Relaxed structures from a DFT study of the Σ31 (651)[-111] symmetric tilt grain boundary in fcc Cu

They can include metastable forms and reference structures, such as a clean host or a free molecule. Learned potentials proposed many of the starting structures, and made any amorphous part.

One form of the boundary (Cu104), relaxed in r2SCAN:
104
Lattice="6.1932 0 0 -2.0644 8.1276 0 0 0 24.095" pbc="T T T"
Cu 1.086 7.378 0.157
Cu 1.002 0.63 0.356
Cu 5.071 2.066 0.537
Cu 3.081 3.522 0.917
Cu 1.089 5.003 1.112
Cu -0.953 6.444 1.345
Cu 3.111 7.888 1.533
Cu 3.041 1.163 1.733
Cu 0.961 2.582 2.011
Cu -1.032 4.064 2.227
Cu 3.168 5.546 2.443
Cu 1.088 6.964 2.721
Cu 1.018 0.239 2.921
Cu 5.082 1.684 3.109
Cu 3.039 3.124 3.342
Cu 1.047 4.606 3.537
Cu -0.942 6.062 3.917
Cu 3.126 7.498 4.098
Cu 3.043 0.75 4.297
Cu 0.94 2.178 4.473
Cu 5.104 3.68 4.661
Cu 3.137 5.168 4.841
Cu 1.118 6.592 5.351
Cu -1.037 7.985 5.524
Cu 5.074 1.291 5.653
Cu 2.996 2.729 5.776
Cu 0.958 4.208 5.903
Cu -0.888 5.759 6.662
Cu 3.151 7.184 6.767
Cu 3.033 0.423 6.918
Cu 0.921 1.862 6.988
Cu 5.039 3.333 7.054
Cu 3.003 4.812 7.121
Cu 5.069 1.076 8.251
Cu 2.973 2.553 8.251
Cu 0.865 4.044 8.251
Cu 1.191 6.43 8.251
Cu -1.047 7.753 8.251
Cu 5.039 3.333 9.448
Cu 3.003 4.812 9.381
Cu 0.921 1.862 9.513
Cu 3.033 0.423 9.583
Cu 3.151 7.184 9.734
Cu -0.888 5.759 9.84
Cu 0.958 4.208 10.598
Cu 2.996 2.729 10.725
Cu 5.074 1.291 10.849
Cu -1.037 7.985 10.977
Cu 1.118 6.592 11.15
Cu 3.137 5.168 11.66
Cu 5.104 3.68 11.841
Cu 0.94 2.178 12.028
Cu 3.043 0.75 12.204
Cu 3.126 7.498 12.404
Cu -0.942 6.062 12.584
Cu 1.047 4.606 12.964
Cu 3.039 3.124 13.159
Cu 5.082 1.684 13.392
Cu 1.018 0.239 13.58
Cu 1.088 6.964 13.781
Cu 3.168 5.546 14.058
Cu -1.032 4.064 14.275
Cu 0.961 2.582 14.491
Cu 3.041 1.163 14.768
Cu 3.111 7.888 14.969
Cu -0.953 6.444 15.157
Cu 1.089 5.003 15.39
Cu 3.081 3.522 15.585
Cu 5.071 2.066 15.965
Cu 1.002 0.63 16.145
Cu 1.086 7.378 16.345
Cu 3.189 5.949 16.521
Cu -0.975 4.448 16.708
Cu 0.992 2.96 16.889
Cu 3.011 1.535 17.399
Cu 5.166 0.142 17.572
Cu -0.945 6.836 17.7
Cu 1.132 5.399 17.824
Cu 3.171 3.92 17.951
Cu 5.016 2.368 18.709
Cu 0.978 0.943 18.815
Cu 3.208 6.266 19.036
Cu 1.096 7.705 18.966
Cu -0.91 4.795 19.101
Cu 1.126 3.316 19.168
Cu 5.176 0.375 20.298
Cu 2.938 1.697 20.298
Cu 3.264 4.083 20.298
Cu 1.156 5.575 20.298
Cu -0.94 7.051 20.298
Cu 1.126 3.316 21.428
Cu -0.91 4.795 21.495
Cu 3.208 6.266 21.561
Cu 1.096 7.705 21.631
Cu 0.978 0.943 21.782
Cu 5.016 2.368 21.888
Cu 3.171 3.92 22.646
Cu 1.132 5.399 22.773
Cu -0.945 6.836 22.896
Cu 5.166 0.142 23.025
Cu 3.011 1.535 23.198
Cu 0.992 2.96 23.708
Cu -0.975 4.448 23.888
Cu 3.189 5.949 24.076

One form of the boundary (Cu100), relaxed in r2SCAN:
100
Lattice="6.1932 0 0 -2.0644 8.1276 0 0 0 23.1264" pbc="T T T"
Cu 3.029 6.337 0.009
Cu 1.032 7.804 0.21
Cu 1.114 1.13 0.744
Cu 5.176 2.535 0.911
Cu 3.04 3.97 1.029
Cu 0.942 5.407 1.14
Cu -1.123 6.881 1.257
Cu 5.31 0.309 2.079
Cu 3.163 1.732 2.14
Cu 0.99 3.113 2.286
Cu -1.128 4.555 2.354
Cu 2.972 6.015 2.419
Cu 0.93 7.491 2.494
Cu 1.2 0.987 3.599
Cu 5.162 2.327 3.607
Cu 3.022 3.761 3.613
Cu 0.913 5.235 3.618
Cu -1.213 6.734 3.623
Cu 2.969 6.001 4.822
Cu 0.921 7.478 4.757
Cu 0.989 3.099 4.938
Cu -1.129 4.542 4.878
Cu 5.32 0.299 5.118
Cu 3.165 1.721 5.071
Cu -1.131 6.858 5.987
Cu 0.939 5.384 6.096
Cu 3.038 3.946 6.201
Cu 5.175 2.511 6.313
Cu 1.121 1.109 6.473
Cu 1.029 7.776 7.037
Cu 3.025 6.308 7.231
Cu -1.096 4.826 7.399
Cu 1.016 3.386 7.54
Cu 3.14 1.99 7.729
Cu 5.232 0.553 7.886
Cu -1.069 7.207 8.383
Cu 0.981 5.743 8.555
Cu 3.073 4.316 8.728
Cu 5.187 2.872 8.892
Cu 1.08 1.43 9.092
Cu 1.033 8.115 9.403
Cu 3.051 6.671 9.702
Cu -1.059 5.225 9.903
Cu 1.053 3.78 10.068
Cu 3.146 2.354 10.244
Cu 5.198 0.892 10.417
Cu -1.098 7.549 10.903
Cu 0.99 6.111 11.063
Cu 3.111 4.713 11.253
Cu 5.222 3.272 11.398
Cu 1.1 1.791 11.572
Cu 3.097 0.324 11.773
Cu 3.014 6.998 12.307
Cu -1.047 5.592 12.474
Cu 1.089 4.158 12.593
Cu 3.187 2.721 12.703
Cu 5.251 1.247 12.82
Cu -1.181 7.819 13.642
Cu 0.966 6.395 13.703
Cu 3.138 5.014 13.849
Cu 5.256 3.572 13.917
Cu 1.157 2.113 13.982
Cu 3.199 0.637 14.057
Cu 5.341 1.393 15.186
Cu 3.216 2.892 15.181
Cu 1.107 4.366 15.176
Cu -1.033 5.8 15.17
Cu 2.929 7.141 15.163
Cu 3.208 0.65 16.32
Cu 1.16 2.126 16.385
Cu 5.258 3.586 16.441
Cu 3.14 5.029 16.501
Cu 0.964 6.407 16.634
Cu -1.192 7.829 16.681
Cu 5.26 1.27 17.55
Cu 3.19 2.743 17.66
Cu 1.091 4.182 17.764
Cu -1.047 5.617 17.876
Cu 3.008 7.019 18.036
Cu 3.1 0.351 18.601
Cu 1.104 1.82 18.794
Cu 5.224 3.301 18.962
Cu 3.113 4.741 19.103
Cu 0.989 6.138 19.292
Cu -1.103 7.575 19.449
Cu 5.198 0.92 19.947
Cu 3.148 2.384 20.119
Cu 1.056 3.812 20.291
Cu -1.058 5.256 20.455
Cu 3.049 6.698 20.655
Cu 3.095 0.013 20.966
Cu 1.078 1.457 21.266
Cu 5.188 2.903 21.466
Cu 3.075 4.348 21.632
Cu 0.982 5.773 21.807
Cu -1.069 7.235 21.98
Cu 5.227 0.578 22.466
Cu 3.139 2.017 22.626
Cu 1.018 3.415 22.816
Cu -1.093 4.856 22.962

One form of the boundary (Cu108), relaxed in r2SCAN:
108
Lattice="6.1932 0 0 -2.0644 8.1276 0 0 0 24.9707" pbc="T T T"
Cu 2.028 7.202 0.108
Cu 2.047 0.516 0.29
Cu 0.018 1.991 0.494
Cu 4.195 3.44 0.863
Cu 2.074 4.864 1.063
Cu -0.04 6.253 1.265
Cu 4.072 7.699 1.434
Cu 4.093 1.073 1.627
Cu 2.103 2.542 1.797
Cu 0.073 3.966 2.299
Cu 4.125 5.363 2.483
Cu 1.999 6.797 2.618
Cu 1.992 0.109 2.732
Cu -0.054 1.589 2.867
Cu 4.278 3.135 3.609
Cu 2.118 4.556 3.72
Cu -0.052 5.923 3.875
Cu 4.042 7.366 3.946
Cu 4.031 0.709 4.015
Cu 1.992 2.186 4.081
Cu -0.143 1.413 5.21
Cu 0.163 3.799 5.202
Cu 4.12 5.124 5.205
Cu 1.991 6.576 5.207
Cu -0.099 8.052 5.208
Cu 1.989 2.18 6.34
Cu 4.03 0.704 6.404
Cu -0.051 5.918 6.538
Cu 4.042 7.362 6.47
Cu 2.12 4.551 6.689
Cu 4.282 3.131 6.795
Cu -0.056 1.581 7.553
Cu 1.991 0.101 7.685
Cu 1.999 6.789 7.797
Cu 4.126 5.355 7.929
Cu 0.076 3.958 8.112
Cu 2.103 2.534 8.622
Cu 4.092 1.063 8.791
Cu 4.071 7.689 8.982
Cu -0.04 6.243 9.149
Cu 2.076 4.856 9.351
Cu 4.197 3.432 9.55
Cu 0.019 1.982 9.924
Cu 2.046 0.507 10.127
Cu 2.028 7.192 10.308
Cu 4.108 5.738 10.508
Cu 0.005 4.316 10.751
Cu 2.098 2.897 11.034
Cu 4.147 1.465 11.236
Cu 4.129 8.123 11.451
Cu -0.018 6.653 11.666
Cu 2.032 5.222 11.868
Cu 4.127 3.803 12.148
Cu 0.022 2.38 12.393
Cu 2.101 0.925 12.594
Cu 2.082 7.611 12.776
Cu 4.11 6.137 12.979
Cu -0.066 4.687 13.348
Cu 2.055 3.264 13.548
Cu 4.169 1.875 13.751
Cu 0.057 0.428 13.92
Cu 0.036 7.055 14.112
Cu 2.026 5.585 14.282
Cu 4.055 4.162 14.784
Cu 0.004 2.765 14.969
Cu 2.13 1.331 15.103
Cu 2.137 8.018 15.217
Cu 4.182 6.538 15.352
Cu -0.149 4.993 16.094
Cu 2.011 3.572 16.206
Cu 0.087 0.761 16.431
Cu 4.18 2.204 16.36
Cu 0.098 7.419 16.5
Cu 2.137 5.942 16.566
Cu 4.228 0.075 17.693
Cu 2.138 1.551 17.692
Cu 0.008 3.003 17.691
Cu 3.966 4.328 17.687
Cu 4.272 6.715 17.695
Cu 2.14 5.947 18.826
Cu 0.099 7.424 18.889
Cu 0.087 0.766 18.955
Cu 4.18 2.209 19.023
Cu 2.009 3.576 19.174
Cu -0.153 4.997 19.28
Cu 4.184 6.547 20.039
Cu 2.138 8.026 20.17
Cu 2.129 1.338 20.283
Cu 0.003 2.773 20.415
Cu 4.053 4.169 20.597
Cu 2.026 5.594 21.108
Cu 0.036 7.064 21.277
Cu 0.057 0.438 21.468
Cu 4.168 1.884 21.635
Cu 2.053 3.272 21.837
Cu -0.069 4.695 22.036
Cu 4.11 6.146 22.41
Cu 2.082 7.621 22.612
Cu 2.101 0.935 22.793
Cu 0.021 2.389 22.993
Cu 4.124 3.812 23.237
Cu 2.03 5.231 23.519
Cu -0.018 6.662 23.721
Cu 0 0.005 23.936
Cu 4.147 1.474 24.151
Cu 2.097 2.905 24.353
Cu 0.002 4.325 24.634
Cu 4.107 5.748 24.878

One form of the boundary (Cu214), relaxed in r2SCAN:
214
Lattice="8.2576 -8.1276 0 4.1288 8.1276 0 0 0 24.7558" pbc="T T T"
Cu 6.238 -3.06 0.141
Cu 4.188 5.046 0.128
Cu 4.181 -1.615 0.32
Cu 10.355 -1.626 0.322
Cu 2.068 -0.213 0.537
Cu 8.246 -0.221 0.581
Cu 6.136 1.203 0.748
Cu 8.21 -6.925 0.859
Cu 6.154 -5.48 1.063
Cu 4.11 2.646 1.052
Cu 4.138 -4.012 1.267
Cu 10.33 -4.012 1.266
Cu 8.286 -2.549 1.477
Cu 6.243 5.576 1.465
Cu 4.171 7.013 1.668
Cu 6.239 -1.111 1.753
Cu 4.129 0.313 1.922
Cu 10.305 0.305 1.965
Cu 2.031 1.724 2.197
Cu 8.204 1.714 2.199
Cu 8.211 -4.946 2.4
Cu 6.162 3.163 2.385
Cu 6.18 -3.474 2.622
Cu 4.134 4.63 2.578
Cu 4.187 -2.007 2.823
Cu 10.35 -2.026 2.779
Cu 2.126 -0.583 3.115
Cu 8.304 -0.604 3.178
Cu 8.244 -7.284 3.347
Cu 6.181 0.803 3.348
Cu 4.084 2.234 3.536
Cu 6.126 -5.885 3.561
Cu 2.014 3.682 3.709
Cu 8.199 3.693 3.73
Cu 8.23 -2.958 3.908
Cu 6.191 5.185 3.912
Cu 4.177 6.651 4.076
Cu 6.297 -1.477 4.404
Cu 4.177 -0.05 4.543
Cu 10.372 -0.064 4.571
Cu 2.039 1.344 4.738
Cu 8.213 1.316 4.765
Cu 8.176 -5.34 4.887
Cu 6.12 2.745 4.889
Cu 6.106 -3.881 5.049
Cu 4.07 4.216 4.999
Cu 10.27 -2.434 5.14
Cu 4.136 -2.389 5.203
Cu 2.173 -0.908 5.795
Cu 8.398 -0.909 5.913
Cu 8.288 -7.602 5.961
Cu 6.197 0.45 6.027
Cu 4.059 1.892 6.115
Cu 10.25 1.893 6.121
Cu 1.967 3.343 6.194
Cu 8.16 3.336 6.2
Cu 8.121 -3.3 6.28
Cu 6.113 4.808 6.282
Cu 4.057 6.28 6.352
Cu 8.165 -5.581 7.442
Cu 6.408 -1.675 7.356
Cu 4.183 -0.275 7.355
Cu 10.478 -0.252 7.401
Cu 2.022 1.081 7.419
Cu 8.219 1.084 7.428
Cu 6.102 2.519 7.443
Cu 6.071 -4.127 7.461
Cu 4.036 -2.655 7.486
Cu 10.153 -2.635 7.469
Cu 4.025 4.001 7.453
Cu 8.094 -3.332 8.645
Cu 4.03 6.228 8.599
Cu 4.054 1.827 8.745
Cu 1.962 3.298 8.7
Cu 8.156 3.287 8.705
Cu 6.1 4.752 8.652
Cu 6.185 0.383 8.803
Cu 10.25 1.844 8.754
Cu 8.3 -7.647 8.874
Cu 8.414 -0.946 8.886
Cu 2.217 -0.949 8.977
Cu 4.103 -2.487 9.765
Cu 10.237 -2.516 9.794
Cu 6.091 -3.968 9.876
Cu 4.054 4.133 9.911
Cu 8.171 -5.414 10.003
Cu 6.109 2.657 10
Cu 8.209 1.232 10.103
Cu 2.041 1.264 10.13
Cu 4.187 -0.128 10.319
Cu 10.39 -0.139 10.279
Cu 6.311 -1.551 10.44
Cu 4.165 6.559 10.857
Cu 8.208 -3.055 11.017
Cu 6.169 5.084 11.017
Cu 2.001 3.585 11.198
Cu 8.184 3.588 11.185
Cu 6.122 -5.983 11.331
Cu 4.078 2.139 11.354
Cu 8.254 -7.369 11.533
Cu 6.188 0.708 11.525
Cu 8.32 -0.692 11.687
Cu 2.138 -0.67 11.75
Cu 4.182 -2.097 12.103
Cu 10.341 -2.123 12.139
Cu 6.162 -3.571 12.291
Cu 4.117 4.529 12.335
Cu 8.199 -5.046 12.506
Cu 6.148 3.06 12.518
Cu 2.031 1.626 12.699
Cu 8.206 1.615 12.698
Cu 10.318 0.213 12.915
Cu 4.14 0.221 12.959
Cu 6.25 -1.203 13.126
Cu 4.177 6.925 13.237
Cu 8.276 -2.646 13.43
Cu 6.232 5.48 13.441
Cu 2.056 4.012 13.644
Cu 8.249 4.012 13.645
Cu 6.144 -5.576 13.843
Cu 4.1 2.549 13.855
Cu 8.216 -7.013 14.046
Cu 6.147 1.111 14.131
Cu 2.082 -0.305 14.343
Cu 8.257 -0.313 14.3
Cu 4.182 -1.714 14.577
Cu 10.356 -1.724 14.575
Cu 6.225 -3.163 14.762
Cu 4.175 4.946 14.778
Cu 8.252 -4.63 14.956
Cu 6.206 3.474 15
Cu 2.036 2.026 15.156
Cu 8.2 2.007 15.201
Cu 10.26 0.583 15.493
Cu 4.083 0.604 15.556
Cu 6.205 -0.803 15.726
Cu 4.142 7.284 15.725
Cu 8.303 -2.234 15.914
Cu 6.26 5.885 15.939
Cu 4.188 -3.693 16.108
Cu 10.372 -3.682 16.087
Cu 6.195 -5.185 16.29
Cu 4.156 2.958 16.286
Cu 8.209 -6.651 16.454
Cu 6.09 1.477 16.782
Cu 2.014 0.064 16.949
Cu 8.209 0.05 16.921
Cu 4.174 -1.316 17.143
Cu 10.348 -1.344 17.116
Cu 6.267 -2.745 17.267
Cu 4.211 5.34 17.264
Cu 8.317 -4.216 17.377
Cu 6.281 3.881 17.427
Cu 2.116 2.434 17.518
Cu 8.251 2.389 17.58
Cu 10.214 0.908 18.172
Cu 3.989 0.909 18.291
Cu 4.098 7.602 18.338
Cu 6.19 -0.45 18.405
Cu 2.137 -1.893 18.499
Cu 8.328 -1.892 18.493
Cu 4.227 -3.336 18.578
Cu 10.419 -3.343 18.572
Cu 8.33 -6.28 18.73
Cu 6.274 -4.808 18.66
Cu 4.266 3.3 18.658
Cu 8.204 0.275 19.732
Cu 5.978 1.675 19.734
Cu 8.361 -4.001 19.831
Cu 6.285 -2.519 19.821
Cu 4.167 -1.084 19.806
Cu 10.365 -1.081 19.797
Cu 1.908 0.252 19.778
Cu 2.233 2.635 19.846
Cu 6.316 4.127 19.839
Cu 4.222 5.581 19.82
Cu 8.35 2.655 19.864
Cu 8.356 -6.228 20.976
Cu 6.286 -4.752 21.03
Cu 4.293 3.332 21.023
Cu 4.231 -3.287 21.083
Cu 10.425 -3.298 21.077
Cu 2.137 -1.844 21.132
Cu 8.333 -1.827 21.123
Cu 6.201 -0.383 21.181
Cu 3.973 0.946 21.264
Cu 4.087 7.647 21.252
Cu 10.169 0.949 21.354
Cu 8.283 2.487 22.143
Cu 2.149 2.516 22.172
Cu 8.333 -4.133 22.289
Cu 6.295 3.968 22.254
Cu 6.277 -2.657 22.378
Cu 4.215 5.414 22.381
Cu 10.346 -1.264 22.508
Cu 4.177 -1.232 22.481
Cu 1.996 0.139 22.657
Cu 8.199 0.128 22.696
Cu 6.075 1.551 22.818
Cu 8.221 -6.559 23.234
Cu 6.218 -5.084 23.395
Cu 4.178 3.055 23.395
Cu 4.203 -3.588 23.563
Cu 10.385 -3.585 23.576
Cu 8.309 -2.139 23.731
Cu 6.265 5.983 23.709
Cu 6.198 -0.708 23.902
Cu 4.132 7.369 23.911
Cu 4.067 0.692 24.065
Cu 10.248 0.67 24.128
Cu 2.045 2.123 24.516
Cu 8.205 2.097 24.481
Cu 8.27 -4.529 24.713
Cu 6.224 3.571 24.669

One form of the boundary (Cu208), relaxed in r2SCAN:
208
Lattice="12.3864 0 0 -2.0644 8.1276 0 0 0 24.1081" pbc="T T T"
Cu 6.162 4.481 0.003
Cu 4.048 5.967 0.147
Cu 10.256 5.898 0.34
Cu 8.203 7.31 0.435
Cu 2.042 7.464 0.546
Cu 8.28 0.663 0.656
Cu 2.119 0.817 0.767
Cu 0.066 2.23 0.862
Cu 6.274 2.161 1.055
Cu 4.16 3.647 1.199
Cu 10.339 3.568 1.208
Cu 8.192 4.941 1.416
Cu 2.021 5.111 1.362
Cu 6.106 6.406 1.537
Cu -0.065 6.527 1.664
Cu 4.092 7.918 1.822
Cu 10.298 7.935 1.798
Cu 10.337 1.225 1.947
Cu 4.228 1.326 2.254
Cu 2.137 2.799 2.339
Cu 8.324 2.65 2.454
Cu -0.008 4.191 2.533
Cu 6.173 4.073 2.624
Cu 4.052 5.549 2.743
Cu 10.233 5.522 2.788
Cu 8.169 6.941 2.888
Cu 1.972 7.066 2.993
Cu 8.194 0.273 3.064
Cu 2.08 0.454 3.179
Cu 0.026 1.862 3.238
Cu 6.322 1.809 3.756
Cu 10.373 3.249 3.815
Cu 4.165 3.244 3.852
Cu 2.021 4.702 3.937
Cu 8.187 4.618 3.999
Cu -0.111 6.131 4.102
Cu 6.082 6.06 4.09
Cu 4.001 7.527 4.235
Cu 10.227 7.564 4.187
Cu 10.205 0.877 4.291
Cu 4.264 0.997 4.995
Cu 2.116 2.437 4.969
Cu 8.399 2.446 5.226
Cu 0.01 3.881 5.159
Cu 6.153 3.794 5.299
Cu 10.215 5.256 5.323
Cu 8.053 0.054 5.442
Cu 4.021 5.218 5.35
Cu 1.919 6.676 5.419
Cu 8.119 6.71 5.375
Cu 1.981 0.051 5.483
Cu -0.137 1.505 5.503
Cu 10.097 0.76 6.628
Cu 6.333 1.678 6.628
Cu 4.083 2.968 6.628
Cu 10.472 3.141 6.628
Cu 1.984 4.401 6.628
Cu 8.191 4.505 6.628
Cu -0.132 5.904 6.628
Cu 6.061 5.942 6.628
Cu 3.911 7.412 6.628
Cu 10.183 7.397 6.628
Cu 1.981 0.051 7.773
Cu 8.053 0.054 7.814
Cu -0.137 1.505 7.753
Cu 1.919 6.676 7.837
Cu 4.021 5.218 7.906
Cu 10.215 5.256 7.933
Cu 8.119 6.71 7.881
Cu 8.399 2.446 8.03
Cu 6.153 3.794 7.957
Cu 0.01 3.881 8.097
Cu 4.264 0.997 8.261
Cu 2.116 2.437 8.287
Cu 10.205 0.877 8.965
Cu 4.001 7.527 9.022
Cu 10.227 7.564 9.069
Cu -0.111 6.131 9.154
Cu 6.082 6.06 9.166
Cu 8.187 4.618 9.257
Cu 2.021 4.702 9.319
Cu 4.165 3.244 9.404
Cu 10.373 3.249 9.441
Cu 6.322 1.809 9.5
Cu 0.026 1.862 10.018
Cu 2.08 0.454 10.077
Cu 8.194 0.273 10.192
Cu 1.972 7.066 10.263
Cu 8.169 6.941 10.368
Cu 4.052 5.549 10.514
Cu 10.233 5.522 10.468
Cu 6.173 4.073 10.632
Cu -0.008 4.191 10.723
Cu 8.324 2.65 10.802
Cu 2.137 2.799 10.918
Cu 4.228 1.326 11.002
Cu 10.337 1.225 11.309
Cu 4.092 7.918 11.434
Cu 10.298 7.935 11.458
Cu -0.065 6.527 11.592
Cu 6.106 6.406 11.72
Cu 8.192 4.941 11.84
Cu 2.021 5.111 11.894
Cu 10.339 3.568 12.049
Cu 4.16 3.647 12.057
Cu 6.274 2.161 12.201
Cu 0.066 2.23 12.394
Cu 2.119 0.817 12.489
Cu 8.28 0.663 12.6
Cu 2.042 7.464 12.71
Cu 8.203 7.31 12.821
Cu 10.256 5.898 12.916
Cu 4.048 5.967 13.109
Cu 6.162 4.481 13.254
Cu -0.017 4.56 13.262
Cu 8.301 3.016 13.416
Cu 2.13 3.186 13.47
Cu 4.216 1.721 13.591
Cu 10.387 1.6 13.718
Cu 0.024 0.192 13.852
Cu 6.23 0.209 13.876
Cu -0.015 6.902 14.001
Cu 6.094 6.801 14.308
Cu 8.185 5.329 14.393
Cu 1.998 5.477 14.508
Cu 10.33 3.937 14.587
Cu 4.149 4.054 14.678
Cu 0.089 2.605 14.842
Cu 6.27 2.579 14.797
Cu 2.153 1.186 14.942
Cu 8.35 1.061 15.047
Cu 2.128 7.854 15.118
Cu 8.242 7.673 15.233
Cu 10.296 6.266 15.292
Cu 4 6.319 15.81
Cu -0.051 4.878 15.869
Cu 6.157 4.883 15.906
Cu 8.301 3.426 15.991
Cu 4.24 2.068 16.144
Cu 2.135 3.509 16.053
Cu 0.095 0.564 16.241
Cu 10.433 1.997 16.156
Cu 6.321 0.6 16.289
Cu 0.117 7.25 16.345
Cu 8.207 5.691 17.023
Cu 6.058 7.131 17.049
Cu 10.312 4.247 17.213
Cu 1.923 5.682 17.28
Cu 2.203 1.417 17.429
Cu 0.107 2.871 17.377
Cu 6.301 2.909 17.404
Cu 4.169 4.333 17.353
Cu 8.403 1.452 17.473
Cu 2.269 8.073 17.496
Cu 8.341 8.077 17.537
Cu 10.459 6.622 17.558
Cu 0.139 0.731 18.682
Cu 6.411 0.716 18.682
Cu 4.261 2.186 18.682
Cu 10.454 2.224 18.682
Cu 2.131 3.622 18.682
Cu 8.338 3.727 18.682
Cu -0.15 4.987 18.682
Cu 6.239 5.16 18.682
Cu 3.989 6.449 18.682
Cu 0.225 7.368 18.682
Cu 10.459 6.622 19.807
Cu 8.341 8.077 19.827
Cu 2.203 1.417 19.935
Cu 8.403 1.452 19.891
Cu 2.269 8.073 19.868
Cu 0.107 2.871 19.987
Cu 6.301 2.909 19.96
Cu 4.169 4.333 20.011
Cu 1.923 5.682 20.084
Cu 10.312 4.247 20.151
Cu 8.207 5.691 20.341
Cu 6.058 7.131 20.315
Cu 0.117 7.25 21.019
Cu 0.095 0.564 21.123
Cu 6.321 0.6 21.076
Cu 10.433 1.997 21.208
Cu 4.24 2.068 21.22
Cu 2.135 3.509 21.311
Cu 8.301 3.426 21.373
Cu -0.051 4.878 21.495
Cu 6.157 4.883 21.458
Cu 4 6.319 21.554
Cu 10.296 6.266 22.072
Cu 8.242 7.673 22.131
Cu 2.128 7.854 22.246
Cu 8.35 1.061 22.317
Cu 2.153 1.186 22.422
Cu 0.089 2.605 22.522
Cu 6.27 2.579 22.568
Cu 4.149 4.054 22.686
Cu 10.33 3.937 22.777
Cu 1.998 5.477 22.856
Cu 8.185 5.329 22.972
Cu 6.094 6.801 23.056
Cu -0.015 6.902 23.363
Cu 0.024 0.192 23.512
Cu 6.23 0.209 23.488
Cu 10.387 1.6 23.646
Cu 4.216 1.721 23.774
Cu 8.301 3.016 23.948
Cu 2.13 3.186 23.894
Cu -0.017 4.56 24.103

The cleaved cell (Cu104), relaxed in r2SCAN:
104
Lattice="6.1932 0 0 -2.0644 8.1276 0 0 0 37.095" pbc="T T F"
Cu 3.123 4.725 6.889
Cu 5.154 3.301 7.085
Cu 1.017 1.875 7.284
Cu 3.086 0.419 7.503
Cu 3.09 7.086 7.686
Cu -1.029 5.663 7.873
Cu 1.022 4.223 8.075
Cu 3.074 2.745 8.298
Cu 5.144 1.301 8.522
Cu -1.043 7.997 8.731
Cu 1.022 6.559 8.946
Cu 3.084 5.137 9.246
Cu 5.151 3.683 9.484
Cu 1.003 2.234 9.695
Cu 3.078 0.799 9.93
Cu 3.098 7.501 10.145
Cu -1.011 6.059 10.36
Cu 1.035 4.612 10.584
Cu 3.073 3.156 10.805
Cu 5.122 1.713 11.069
Cu 1.021 0.274 11.277
Cu 1.051 6.978 11.494
Cu 3.123 5.539 11.71
Cu -1.034 4.073 11.948
Cu 0.986 2.617 12.156
Cu 3.056 1.195 12.45
Cu 3.099 7.903 12.66
Cu -0.99 6.459 12.861
Cu 1.064 5.016 13.053
Cu 3.081 3.545 13.26
Cu 5.079 2.088 13.643
Cu 0.999 0.658 13.825
Cu 1.065 7.4 14.031
Cu 3.157 5.96 14.194
Cu -0.992 4.464 14.393
Cu 0.991 2.986 14.564
Cu 3.008 1.558 15.076
Cu 5.152 0.159 15.252
Cu -0.971 6.853 15.383
Cu 1.108 5.415 15.499
Cu 3.153 3.937 15.634
Cu 5.007 2.388 16.378
Cu 0.966 0.964 16.485
Cu 1.074 7.725 16.643
Cu 3.181 6.284 16.714
Cu 1.107 3.336 16.85
Cu -0.934 4.815 16.786
Cu 5.16 0.399 17.978
Cu 2.927 1.723 17.974
Cu 3.239 4.109 17.982
Cu 1.128 5.599 17.98
Cu -0.966 7.074 17.979
Cu 1.103 3.344 19.114
Cu -0.936 4.821 19.181
Cu 3.178 6.289 19.246
Cu 1.074 7.731 19.314
Cu 0.967 0.971 19.464
Cu 5.001 2.391 19.571
Cu 3.152 3.944 20.332
Cu 1.106 5.422 20.463
Cu -0.973 6.86 20.577
Cu 5.152 0.165 20.712
Cu 3.008 1.563 20.89
Cu 0.992 2.989 21.399
Cu -0.991 4.466 21.572
Cu 3.157 5.964 21.767
Cu 1.063 7.404 21.929
Cu 0.999 0.661 22.134
Cu 5.08 2.094 22.318
Cu 3.082 3.554 22.706
Cu 1.064 5.023 22.91
Cu -0.992 6.464 23.102
Cu 3.098 7.91 23.304
Cu 3.056 1.204 23.509
Cu 0.988 2.623 23.805
Cu -1.031 4.08 24.017
Cu 3.125 5.547 24.251
Cu 1.051 6.988 24.457
Cu 1.019 0.279 24.682
Cu 5.123 1.721 24.89
Cu 3.078 3.166 25.16
Cu 1.04 4.615 25.382
Cu -1.016 6.054 25.612
Cu 3.098 7.499 25.83
Cu 3.078 0.807 26.045
Cu 1.009 2.24 26.285
Cu 5.153 3.694 26.504
Cu 3.109 5.147 26.742
Cu 1.037 6.587 26.956
Cu -1.04 8.011 27.181
Cu 5.141 1.328 27.39
Cu 3.085 2.77 27.624
Cu 1.014 4.218 27.847
Cu -1.044 5.643 28.153
Cu 3.09 7.086 28.372
Cu 3.088 0.388 28.585
Cu 1.015 1.83 28.799
Cu 5.151 3.308 29.02
Cu 3.099 4.749 29.228
Cu 1.027 6.17 29.411
Cu -1.038 7.632 29.603
Cu 5.152 0.966 29.811
Cu 3.095 2.386 30.023
Cu 1.059 3.808 30.206
